Relaxed structures from a DFT study of these cases:
- methoxo(methyl)bis(methylcyclopentadienyl)hafnium adsorbed on Cu2O(100) with 5.6 bridging OH per nm² (a model of copper's native oxide)
- the reaction O-H* + Hf(MeCp)2Me(OMe) → O-Hf(MeCp)2Me* + MeOH (Hf(MeCp)2Me(OMe) = methoxo(methyl)bis(methylcyclopentadienyl)hafnium) on Cu2O(100) with 5.6 bridging OH per nm² (a model of copper's native oxide)
- the reaction O-H* + Hf(MeCp)2Me(OMe) → O-Hf(MeCp)2(OMe)* + CH4 (Hf(MeCp)2Me(OMe) = methoxo(methyl)bis(methylcyclopentadienyl)hafnium) on Cu2O(100) with 5.6 bridging OH per nm² (a model of copper's native oxide)
- the reaction Hf(MeCp)2Me(OMe) → Hf(MeCp)2(OMe)* + Me* (Hf(MeCp)2Me(OMe) = methoxo(methyl)bis(methylcyclopentadienyl)hafnium) on Cu2O(100) with 5.6 bridging OH per nm² (a model of copper's native oxide)

They can include metastable forms and reference structures, such as a clean host or a free molecule. Learned potentials proposed many of the starting structures, and made any amorphous part.

A slab (C14Cu64H36HfO41), relaxed in r2SCAN+rVV10 with the first 56 atoms held:
156
Lattice="11.9648 0 0 0 11.9648 0 0 0 32.5" pbc="T T F"
H 2.984 0.804 6.008
H 8.967 0.816 6.012
H 5.975 3.802 6.002
H 11.955 3.81 6.005
H 2.991 6.791 6.003
H 8.97 6.787 6
H -0.001 9.783 6.015
H 5.982 9.79 6.003
O 5.976 2.989 6.521
O 11.957 2.994 6.521
O 2.989 5.976 6.522
O 8.971 5.975 6.521
O 5.98 8.975 6.521
O 11.962 8.967 6.53
O 2.984 11.954 6.526
O 8.966 11.963 6.525
Cu 1.565 0.014 7.71
Cu 4.402 0.014 7.711
Cu 7.549 0.019 7.712
Cu 10.384 0.017 7.71
Cu 1.411 3.013 7.706
Cu 4.558 3.011 7.706
Cu 7.394 3.013 7.707
Cu 10.54 3.014 7.707
Cu 1.57 6.001 7.706
Cu 4.406 5.999 7.708
Cu 7.552 5.999 7.706
Cu 10.388 6.001 7.708
Cu 1.416 8.988 7.714
Cu 4.563 8.997 7.706
Cu 7.397 8.995 7.708
Cu 10.542 8.988 7.713
O 5.975 0.001 8.656
O 2.984 2.988 8.651
O 8.967 2.99 8.653
O 5.98 5.982 8.652
O 11.962 5.983 8.652
O 2.992 8.972 8.655
O 8.968 8.971 8.656
O 11.957 11.963 8.655
Cu 2.983 1.487 9.714
Cu 5.978 1.505 9.71
Cu 8.969 1.488 9.714
Cu 11.958 1.503 9.708
Cu 2.985 4.491 9.708
Cu 5.98 4.481 9.716
Cu 8.97 4.493 9.71
Cu 11.96 4.482 9.714
Cu 2.989 7.469 9.715
Cu 5.978 7.486 9.708
Cu 8.969 7.469 9.718
Cu 11.961 7.485 9.71
Cu 2.986 10.476 9.71
Cu 5.977 10.464 9.718
Cu 8.969 10.476 9.71
Cu 11.958 10.46 9.715
O 5.985 2.99 10.79
O 11.949 2.991 10.789
O 2.981 5.977 10.785
O 8.982 5.978 10.796
O 5.972 8.97 10.789
O 11.949 8.97 10.793
O 2.982 11.962 10.79
O 8.994 11.962 10.792
Cu 4.485 5.971 11.84
Cu 10.481 0.001 11.876
Cu 1.474 2.954 11.865
Cu 4.492 2.951 11.862
Cu 7.478 2.99 11.863
Cu 10.465 2.993 11.873
Cu 1.494 5.98 11.861
Cu 7.486 5.971 11.866
Cu 10.473 5.977 11.876
Cu 1.471 9.006 11.872
Cu 4.482 9.005 11.866
Cu 7.467 8.96 11.858
Cu 10.457 8.962 11.865
Cu 1.508 11.963 11.886
Cu 4.481 11.961 11.856
Cu 7.5 11.96 11.86
O 2.982 2.897 12.911
O 8.97 2.994 12.94
O 0.012 5.979 12.942
O 5.976 5.963 12.913
O 8.96 8.954 12.932
O 2.978 9.064 12.921
O 5.99 11.962 12.908
O 0.012 0.01 12.95
Cu 6.003 4.37 13.841
Cu 3.059 4.492 13.804
Cu 3.052 7.467 13.813
Cu 5.994 7.565 13.823
Cu 3.052 1.367 13.918
Cu 8.98 1.411 13.875
Cu 6.028 1.556 13.873
Cu 11.919 1.575 13.905
Cu 11.914 4.406 13.886
Cu 8.957 4.569 13.888
Cu 8.959 7.381 13.885
Cu 11.879 7.556 13.879
Cu 6.027 10.396 13.862
Cu 11.891 10.403 13.892
Cu 8.975 10.536 13.868
Cu 3.046 10.589 13.933
O 2.994 5.976 14.868
O 6.043 8.971 15.038
O 11.746 8.979 15.047
O 6.052 2.97 15.063
O 11.793 2.995 15.076
O 8.915 5.976 15.096
O 8.951 11.954 15.06
O 3.081 0.002 15.168
H 6.915 2.978 15.499
H 6.897 8.955 15.491
H 3.597 5.999 15.639
H 9.74 5.972 15.599
H 3.94 11.963 15.609
H 9.771 11.95 15.569
H 0.557 3.01 15.708
H 0.522 8.947 15.674
H 6.02 6.165 15.938
H 3.629 3.672 16.286
H 1.226 5.139 16.36
H 1.644 7.534 16.352
H 2.662 8.87 16.931
H 2.818 2.279 16.996
C 5.795 5.937 16.989
C 3.303 3.233 17.232
H 6.093 4.899 17.174
O 4.426 6.107 17.238
C 1.972 8.077 17.244
H 5.187 8.874 17.32
C 1.38 4.968 17.417
H 6.406 6.601 17.61
H 1.102 8.546 17.717
H 4.197 3.01 17.815
C 2.371 4.131 17.975
H 11.829 6.308 18.358
C 5.438 9.129 18.354
C 0.677 5.606 18.475
Hf 3.019 6.547 18.534
H 6.502 8.927 18.493
H 5.285 10.203 18.469
C 4.615 8.372 19.346
C 2.315 4.301 19.382
H 2.763 9.59 19.45
C 1.242 5.181 19.689
C 3.314 8.722 19.778
H 5.888 6.628 19.889
C 4.96 7.168 20.01
H 2.945 3.791 20.097
H 0.936 5.485 20.678
C 2.86 7.751 20.7
C 3.884 6.782 20.843
H 1.909 7.757 21.21
H 3.855 5.915 21.484

A slab (C14Cu64H36HfO41), relaxed in r2SCAN+rVV10 with the first 56 atoms held:
156
Lattice="11.9648 0 0 0 11.9648 0 0 0 32.5" pbc="T T F"
H 2.984 0.804 6.008
H 8.967 0.816 6.012
H 5.975 3.802 6.002
H 11.955 3.81 6.005
H 2.991 6.791 6.003
H 8.97 6.787 6
H -0.001 9.783 6.015
H 5.982 9.79 6.003
O 5.976 2.989 6.521
O 11.957 2.994 6.521
O 2.989 5.976 6.522
O 8.971 5.975 6.521
O 5.98 8.975 6.521
O 11.962 8.967 6.53
O 2.984 11.954 6.526
O 8.966 11.963 6.525
Cu 1.565 0.014 7.71
Cu 4.402 0.014 7.711
Cu 7.549 0.019 7.712
Cu 10.384 0.017 7.71
Cu 1.411 3.013 7.706
Cu 4.558 3.011 7.706
Cu 7.394 3.013 7.707
Cu 10.54 3.014 7.707
Cu 1.57 6.001 7.706
Cu 4.406 5.999 7.708
Cu 7.552 5.999 7.706
Cu 10.388 6.001 7.708
Cu 1.416 8.988 7.714
Cu 4.563 8.997 7.706
Cu 7.397 8.995 7.708
Cu 10.542 8.988 7.713
O 5.975 0.001 8.656
O 2.984 2.988 8.651
O 8.967 2.99 8.653
O 5.98 5.982 8.652
O 11.962 5.983 8.652
O 2.992 8.972 8.655
O 8.968 8.971 8.656
O 11.957 11.963 8.655
Cu 2.983 1.487 9.714
Cu 5.978 1.505 9.71
Cu 8.969 1.488 9.714
Cu 11.958 1.503 9.708
Cu 2.985 4.491 9.708
Cu 5.98 4.481 9.716
Cu 8.97 4.493 9.71
Cu 11.96 4.482 9.714
Cu 2.989 7.469 9.715
Cu 5.978 7.486 9.708
Cu 8.969 7.469 9.718
Cu 11.961 7.485 9.71
Cu 2.986 10.476 9.71
Cu 5.977 10.464 9.718
Cu 8.969 10.476 9.71
Cu 11.958 10.46 9.715
O 2.99 0 10.792
O -0.001 2.988 10.789
O 5.965 2.99 10.794
O 2.982 5.978 10.785
O 8.953 5.978 10.794
O 6.027 8.971 10.787
O 11.937 8.968 10.788
O 8.98 11.962 10.793
Cu 4.482 5.988 11.845
Cu 1.485 9.01 11.826
Cu 4.525 9.027 11.838
Cu 1.504 0.002 11.875
Cu 4.488 0.015 11.862
Cu 7.495 0.008 11.875
Cu 1.486 2.971 11.872
Cu 4.482 2.987 11.885
Cu 7.463 2.98 11.863
Cu 10.477 2.977 11.869
Cu 10.443 5.94 11.871
Cu 1.484 5.952 11.852
Cu 7.456 5.978 11.865
Cu 7.506 8.976 11.882
Cu 10.47 8.957 11.89
Cu 10.47 11.95 11.871
O 5.989 0.021 12.928
O 2.979 2.975 12.948
O 8.971 2.966 12.919
O 11.952 5.892 12.919
O 5.959 5.988 12.932
O 3.001 9.103 12.856
O 0.004 11.941 12.939
O 8.989 8.978 12.972
Cu 3.075 7.486 13.717
Cu 0.044 7.492 13.818
Cu 3.019 1.426 13.926
Cu 9.016 1.407 13.887
Cu 0.008 1.538 13.899
Cu 5.997 1.586 13.888
Cu 0.047 4.334 13.897
Cu 5.979 4.414 13.881
Cu 8.898 4.535 13.87
Cu 2.996 4.571 13.855
Cu 8.903 7.385 13.882
Cu 5.999 7.576 13.865
Cu 0.09 10.373 13.889
Cu 6.029 10.416 13.878
Cu 3.022 10.638 13.868
Cu 9.022 10.554 13.909
O 3.19 6.073 14.893
O 8.782 5.953 15.037
O 0.047 8.909 15.003
O 3.027 0.027 15.137
O 9.036 0.007 15.098
O 0.008 2.933 15.114
O 5.968 2.999 15.078
O 6.037 8.997 15.062
H 6.887 8.983 15.521
H 3.875 0.029 15.6
H 9.88 0.02 15.567
H 0.834 2.881 15.612
H 6.793 3.012 15.58
H 9.547 5.964 15.635
H 2.558 6.26 15.606
H 0.803 8.806 15.599
H 2.961 9.259 16.054
H 11.576 5.592 16.186
H 2.111 4.334 16.5
H 10.919 7.214 16.531
H 4.113 8.02 16.55
H 4.439 5.655 16.897
C 3.206 8.547 16.856
C 11.256 6.275 16.985
O 2.142 7.649 17.064
H 11.582 10.07 17.169
H 10.414 5.81 17.512
C 2.01 4.497 17.566
H 1.311 10.375 17.559
H 3.418 9.125 17.763
H 11.928 3.735 18.012
C 4.385 5.465 17.97
C 0.319 10.23 17.989
H 5.085 4.655 18.194
C 0.88 4.181 18.366
C 3.007 5.069 18.386
Hf 1.02 6.705 18.368
H 4.729 6.353 18.503
H 0.046 11.165 18.488
H 10.211 8.266 18.647
C 0.278 9.097 18.961
C 11.144 8.24 19.189
C 1.165 4.577 19.685
C 2.465 5.156 19.692
C 1.3 8.711 19.866
H 2.278 9.166 19.94
C 11.468 7.35 20.244
H 0.509 4.482 20.537
H 2.988 5.541 20.556
H 10.826 6.58 20.644
C 0.815 7.652 20.67
H 1.356 7.156 21.46

A slab (C14Cu64H36HfO41), relaxed in r2SCAN+rVV10 with the first 56 atoms held:
156
Lattice="11.9648 0 0 0 11.9648 0 0 0 32.5" pbc="T T F"
H 2.984 0.804 6.008
H 8.967 0.816 6.012
H 5.975 3.802 6.002
H 11.955 3.81 6.005
H 2.991 6.791 6.003
H 8.97 6.787 6
H -0.001 9.783 6.015
H 5.982 9.79 6.003
O 5.976 2.989 6.521
O 11.957 2.994 6.521
O 2.989 5.976 6.522
O 8.971 5.975 6.521
O 5.98 8.975 6.521
O 11.962 8.967 6.53
O 2.984 11.954 6.526
O 8.966 11.963 6.525
Cu 1.565 0.014 7.71
Cu 4.402 0.014 7.711
Cu 7.549 0.019 7.712
Cu 10.384 0.017 7.71
Cu 1.411 3.013 7.706
Cu 4.558 3.011 7.706
Cu 7.394 3.013 7.707
Cu 10.54 3.014 7.707
Cu 1.57 6.001 7.706
Cu 4.406 5.999 7.708
Cu 7.552 5.999 7.706
Cu 10.388 6.001 7.708
Cu 1.416 8.988 7.714
Cu 4.563 8.997 7.706
Cu 7.397 8.995 7.708
Cu 10.542 8.988 7.713
O 5.975 0.001 8.656
O 2.984 2.988 8.651
O 8.967 2.99 8.653
O 5.98 5.982 8.652
O 11.962 5.983 8.652
O 2.992 8.972 8.655
O 8.968 8.971 8.656
O 11.957 11.963 8.655
Cu 2.983 1.487 9.714
Cu 5.978 1.505 9.71
Cu 8.969 1.488 9.714
Cu 11.958 1.503 9.708
Cu 2.985 4.491 9.708
Cu 5.98 4.481 9.716
Cu 8.97 4.493 9.71
Cu 11.96 4.482 9.714
Cu 2.989 7.469 9.715
Cu 5.978 7.486 9.708
Cu 8.969 7.469 9.718
Cu 11.961 7.485 9.71
Cu 2.986 10.476 9.71
Cu 5.977 10.464 9.718
Cu 8.969 10.476 9.71
Cu 11.958 10.46 9.715
O 0.014 2.989 10.786
O 5.964 2.989 10.791
O 2.981 5.977 10.79
O 8.973 5.978 10.795
O 0.014 8.971 10.79
O 5.965 8.972 10.791
O 3 11.962 10.795
O 8.957 11.962 10.786
Cu 10.467 11.962 11.836
Cu 1.497 2.985 11.87
Cu 4.482 2.986 11.877
Cu 7.463 3.031 11.853
Cu 10.487 3.03 11.855
Cu 1.499 5.981 11.878
Cu 4.471 5.977 11.866
Cu 7.478 5.978 11.867
Cu 10.464 5.98 11.874
Cu 7.462 8.923 11.855
Cu 10.486 8.926 11.857
Cu 1.497 8.972 11.876
Cu 4.485 8.969 11.88
Cu 1.505 11.961 11.865
Cu 4.487 11.956 11.881
Cu 7.461 11.957 11.854
O 2.989 2.987 12.946
O 8.976 3.088 12.896
O 0 5.989 12.941
O 5.974 5.981 12.925
O 8.975 8.863 12.898
O 2.99 8.967 12.948
O 11.958 11.963 12.909
O 5.986 11.952 12.951
Cu 8.967 1.467 13.748
Cu 0.006 1.582 13.847
Cu 8.976 10.473 13.765
Cu 2.997 1.411 13.887
Cu 5.988 1.569 13.887
Cu 0.029 4.42 13.89
Cu 5.97 4.416 13.885
Cu 3.001 4.562 13.89
Cu 8.956 4.606 13.923
Cu 8.959 7.348 13.93
Cu 3.003 7.394 13.895
Cu 5.972 7.544 13.888
Cu 0.015 7.554 13.897
Cu 6.001 10.376 13.898
Cu 11.963 10.384 13.853
Cu 2.995 10.543 13.89
O 8.905 11.956 14.845
O 0.006 2.989 15.058
O 5.91 2.996 15.059
O 2.977 5.977 15.082
O 5.936 8.954 15.08
O 11.937 8.982 15.069
O 2.966 11.96 15.074
O 8.882 5.974 15.161
H 9.643 0.004 15.475
H 0.836 2.956 15.551
H 3.792 5.975 15.599
H 6.718 8.922 15.647
H 0.784 9.01 15.591
H 3.778 11.96 15.596
H 6.668 3.011 15.659
H 9.671 5.972 15.716
H 11.353 11.922 16.011
H 9.754 2.362 16.228
H 7.362 1.147 16.547
H 10.015 9.655 16.455
H 7.539 10.709 16.572
C 11.387 0.1 17.101
C 9.21 2.233 17.155
H 11.934 1.036 17.257
C 7.946 1.618 17.325
C 9.426 9.826 17.347
C 8.12 10.356 17.412
H 0.058 11.248 17.468
H 11.563 3.433 17.783
C 9.676 2.668 18.423
Hf 9.593 0.11 18.488
C 7.633 1.654 18.706
C 10.96 3.379 18.69
C 9.85 9.561 18.673
C 7.745 10.42 18.78
H 10.775 4.402 19.029
H 10.814 9.163 18.958
H 6.732 1.278 19.165
H 6.795 10.763 19.163
C 8.696 2.306 19.375
H 11.54 2.874 19.466
C 8.808 9.91 19.564
O 10.753 0.278 20.037
H 8.773 2.462 20.441
H 0.777 0.109 20.485
H 11.823 10.567 20.628
C 11.772 11.654 20.779
C 8.797 9.74 21.047
H 8.4 8.757 21.314
H 9.799 9.816 21.469
H 8.168 10.49 21.53
H 11.631 11.844 21.849

A slab (C14Cu64H36HfO41), relaxed in r2SCAN+rVV10 with the first 56 atoms held:
156
Lattice="11.9648 0 0 0 11.9648 0 0 0 32.5" pbc="T T F"
H 2.984 0.804 6.008
H 8.967 0.816 6.012
H 5.975 3.802 6.002
H 11.955 3.81 6.005
H 2.991 6.791 6.003
H 8.97 6.787 6
H -0.001 9.783 6.015
H 5.982 9.79 6.003
O 5.976 2.989 6.521
O 11.957 2.994 6.521
O 2.989 5.976 6.522
O 8.971 5.975 6.521
O 5.98 8.975 6.521
O 11.962 8.967 6.53
O 2.984 11.954 6.526
O 8.966 11.963 6.525
Cu 1.565 0.014 7.71
Cu 4.402 0.014 7.711
Cu 7.549 0.019 7.712
Cu 10.384 0.017 7.71
Cu 1.411 3.013 7.706
Cu 4.558 3.011 7.706
Cu 7.394 3.013 7.707
Cu 10.54 3.014 7.707
Cu 1.57 6.001 7.706
Cu 4.406 5.999 7.708
Cu 7.552 5.999 7.706
Cu 10.388 6.001 7.708
Cu 1.416 8.988 7.714
Cu 4.563 8.997 7.706
Cu 7.397 8.995 7.708
Cu 10.542 8.988 7.713
O 5.975 0.001 8.656
O 2.984 2.988 8.651
O 8.967 2.99 8.653
O 5.98 5.982 8.652
O 11.962 5.983 8.652
O 2.992 8.972 8.655
O 8.968 8.971 8.656
O 11.957 11.963 8.655
Cu 2.983 1.487 9.714
Cu 5.978 1.505 9.71
Cu 8.969 1.488 9.714
Cu 11.958 1.503 9.708
Cu 2.985 4.491 9.708
Cu 5.98 4.481 9.716
Cu 8.97 4.493 9.71
Cu 11.96 4.482 9.714
Cu 2.989 7.469 9.715
Cu 5.978 7.486 9.708
Cu 8.969 7.469 9.718
Cu 11.961 7.485 9.71
Cu 2.986 10.476 9.71
Cu 5.977 10.464 9.718
Cu 8.969 10.476 9.71
Cu 11.958 10.46 9.715
O 5.982 2.99 10.797
O 11.956 2.989 10.785
O 2.991 5.976 10.788
O 8.965 5.978 10.794
O 5.974 8.971 10.791
O 11.952 8.97 10.792
O 3.012 11.962 10.788
O 8.962 11.964 10.79
Cu 1.493 2.981 11.844
Cu 4.499 0 11.87
Cu 7.48 0.006 11.876
Cu 4.49 2.98 11.874
Cu 7.476 2.995 11.872
Cu 10.464 3.003 11.854
Cu 1.503 6.013 11.867
Cu 4.482 5.961 11.863
Cu 7.472 5.968 11.868
Cu 10.456 6.012 11.871
Cu 1.48 8.959 11.865
Cu 4.487 8.96 11.87
Cu 7.467 8.973 11.863
Cu 10.468 8.967 11.875
Cu 1.521 11.92 11.858
Cu 10.459 11.931 11.857
O 2.981 2.967 12.923
O 8.98 3.012 12.934
O 5.975 5.954 12.937
O 0 6.067 12.922
O 2.981 8.948 12.925
O 8.965 8.978 12.931
O 0.009 11.87 12.897
O 5.988 0.008 12.95
Cu 0.066 1.484 13.816
Cu 0.06 4.458 13.797
Cu 3.03 1.379 13.852
Cu 8.956 1.426 13.861
Cu 5.997 1.58 13.903
Cu 5.995 4.387 13.9
Cu 3.016 4.552 13.856
Cu 8.908 4.589 13.877
Cu 3.04 7.38 13.876
Cu 8.892 7.407 13.878
Cu 5.997 7.538 13.869
Cu 0.005 7.599 13.931
Cu 0.017 10.354 13.921
Cu 6 10.385 13.876
Cu 3.046 10.515 13.875
Cu 8.954 10.551 13.877
O 11.935 2.971 14.863
O 8.904 0.01 15.052
O 5.964 2.984 15.111
O 3.096 5.962 15.063
O 8.808 6 15.071
O 5.981 8.96 15.057
O 3.089 11.932 15.06
O 11.942 8.986 15.158
H 3.974 5.954 15.468
H 3.953 11.934 15.494
H 9.707 0.018 15.588
H 6.782 2.981 15.626
H 9.616 6.027 15.606
H 6.806 8.956 15.559
H 0.49 3.008 15.692
H 0.803 8.977 15.659
H 11.198 5.242 16.031
H 9.927 3.023 16.178
H 2.976 3.303 16.357
H 11.572 0.889 16.511
H 0.481 6.274 16.708
H 2.477 1.658 16.804
C 11.512 5.754 16.952
C 2.49 2.701 17.137
H 10.772 6.519 17.213
C 9.913 2.98 17.26
O 1.179 3.154 17.357
H 2.705 5.835 17.424
C 11.219 0.752 17.538
H 10.545 11.853 17.563
H 8.799 4.827 17.82
C 10.524 1.976 18.039
H 3.095 2.774 18.047
H 0.122 0.499 18.149
C 9.336 3.943 18.131
Hf 11.846 4.117 18.466
H 3.82 5.035 18.533
C 3.019 5.771 18.469
H 3.433 6.743 18.746
H 0.524 7.156 19.156
C 10.36 2.343 19.4
C 1.883 5.41 19.37
C 9.594 3.539 19.453
C 0.728 6.197 19.606
C 1.746 4.234 20.147
H 10.707 1.77 20.248
H 2.456 3.419 20.18
H 9.286 4.053 20.35
C 11.86 5.518 20.525
C 0.526 4.296 20.859
H 10.916 5.875 20.907
H 0.15 3.552 21.544

A slab (C14Cu64H36HfO41), relaxed in r2SCAN+rVV10 with the first 56 atoms held:
156
Lattice="11.9648 0 0 0 11.9648 0 0 0 32.5" pbc="T T F"
H 2.984 0.804 6.008
H 8.967 0.816 6.012
H 5.975 3.802 6.002
H 11.955 3.81 6.005
H 2.991 6.791 6.003
H 8.97 6.787 6
H -0.001 9.783 6.015
H 5.982 9.79 6.003
O 5.976 2.989 6.521
O 11.957 2.994 6.521
O 2.989 5.976 6.522
O 8.971 5.975 6.521
O 5.98 8.975 6.521
O 11.962 8.967 6.53
O 2.984 11.954 6.526
O 8.966 11.963 6.525
Cu 1.565 0.014 7.71
Cu 4.402 0.014 7.711
Cu 7.549 0.019 7.712
Cu 10.384 0.017 7.71
Cu 1.411 3.013 7.706
Cu 4.558 3.011 7.706
Cu 7.394 3.013 7.707
Cu 10.54 3.014 7.707
Cu 1.57 6.001 7.706
Cu 4.406 5.999 7.708
Cu 7.552 5.999 7.706
Cu 10.388 6.001 7.708
Cu 1.416 8.988 7.714
Cu 4.563 8.997 7.706
Cu 7.397 8.995 7.708
Cu 10.542 8.988 7.713
O 5.975 0.001 8.656
O 2.984 2.988 8.651
O 8.967 2.99 8.653
O 5.98 5.982 8.652
O 11.962 5.983 8.652
O 2.992 8.972 8.655
O 8.968 8.971 8.656
O 11.957 11.963 8.655
Cu 2.983 1.487 9.714
Cu 5.978 1.505 9.71
Cu 8.969 1.488 9.714
Cu 11.958 1.503 9.708
Cu 2.985 4.491 9.708
Cu 5.98 4.481 9.716
Cu 8.97 4.493 9.71
Cu 11.96 4.482 9.714
Cu 2.989 7.469 9.715
Cu 5.978 7.486 9.708
Cu 8.969 7.469 9.718
Cu 11.961 7.485 9.71
Cu 2.986 10.476 9.71
Cu 5.977 10.464 9.718
Cu 8.969 10.476 9.71
Cu 11.958 10.46 9.715
O 5.984 2.99 10.789
O 11.963 2.992 10.791
O 2.98 5.976 10.786
O 8.98 5.977 10.795
O 0.084 8.969 10.79
O 5.986 8.97 10.791
O 2.973 11.961 10.792
O 8.879 11.963 10.785
Cu 1.444 0 11.818
Cu 10.392 0.008 11.819
Cu 7.515 8.961 11.817
Cu 10.538 8.969 11.833
Cu 1.497 2.975 11.861
Cu 4.503 2.956 11.871
Cu 7.467 2.99 11.874
Cu 10.466 2.995 11.863
Cu 1.504 5.985 11.881
Cu 4.466 5.978 11.864
Cu 7.479 5.961 11.86
Cu 10.482 5.985 11.864
Cu 1.568 8.968 11.889
Cu 4.529 8.986 11.91
Cu 4.428 11.938 11.914
Cu 7.4 11.961 11.886
O 11.896 0.022 12.863
O 3.005 2.937 12.926
O 8.967 2.997 12.934
O 0.01 6.002 12.947
O 5.968 5.965 12.916
O 9.027 8.961 12.872
O 3.051 8.987 12.994
O 5.917 11.935 12.984
Cu 11.874 1.591 13.834
Cu 9.063 7.388 13.83
Cu 6.241 7.527 13.837
Cu 11.88 10.415 13.83
Cu 9.039 10.544 13.822
Cu 2.704 1.411 13.896
Cu 8.983 1.416 13.872
Cu 6.02 1.563 13.891
Cu 5.997 4.401 13.875
Cu 11.932 4.418 13.877
Cu 2.943 4.516 13.856
Cu 9.011 4.571 13.878
Cu 2.963 7.359 13.851
Cu 11.95 7.58 13.892
Cu 6.266 10.353 13.852
Cu 2.658 10.564 13.871
O 2.227 0.015 14.994
O 2.902 5.935 15.04
O 6.482 8.929 15.025
O 11.824 9.016 15.047
O 8.99 11.944 15.04
O 5.966 2.99 15.064
O 11.826 2.993 15.051
O 9.019 5.998 15.055
H 7.395 8.906 15.343
H 9.811 11.954 15.549
H 0.658 2.959 15.594
H 6.756 3.009 15.617
H 3.716 5.89 15.558
H 9.836 5.986 15.568
H 0.637 9.088 15.62
H 4.376 9.015 15.721
H 2.702 11.894 15.832
H 5.006 0.159 16.028
H 5.279 6.978 16.364
C 3.74 9.424 16.49
H 2.105 7.916 16.668
H 6.09 11.016 16.851
C 2.534 8.858 16.989
C 5.147 11.556 16.958
C 4 10.626 17.197
C 5.207 6.815 17.431
H 3.211 5.858 17.738
H 5.249 0.314 17.767
C 2.053 9.703 18.013
C 4.137 6.231 18.15
H 7.137 7.682 18.124
C 2.955 10.787 18.143
C 6.205 7.188 18.362
H 1.17 9.541 18.61
Hf 4.234 8.676 18.82
H 2.882 11.588 18.865
C 4.483 6.254 19.522
C 5.765 6.837 19.661
O 5.493 9.831 19.716
H 6.82 11.396 19.727
H 5.146 11.824 20.14
C 5.916 11.048 20.238
H 3.87 5.893 20.334
H 1.998 7.824 20.448
C 2.857 8.487 20.594
C 6.516 7.048 20.934
H 7.088 7.975 20.898
H 2.462 9.47 20.875
H 7.214 6.226 21.116
H 6.149 10.939 21.303
H 3.414 8.105 21.456
H 5.838 7.102 21.787
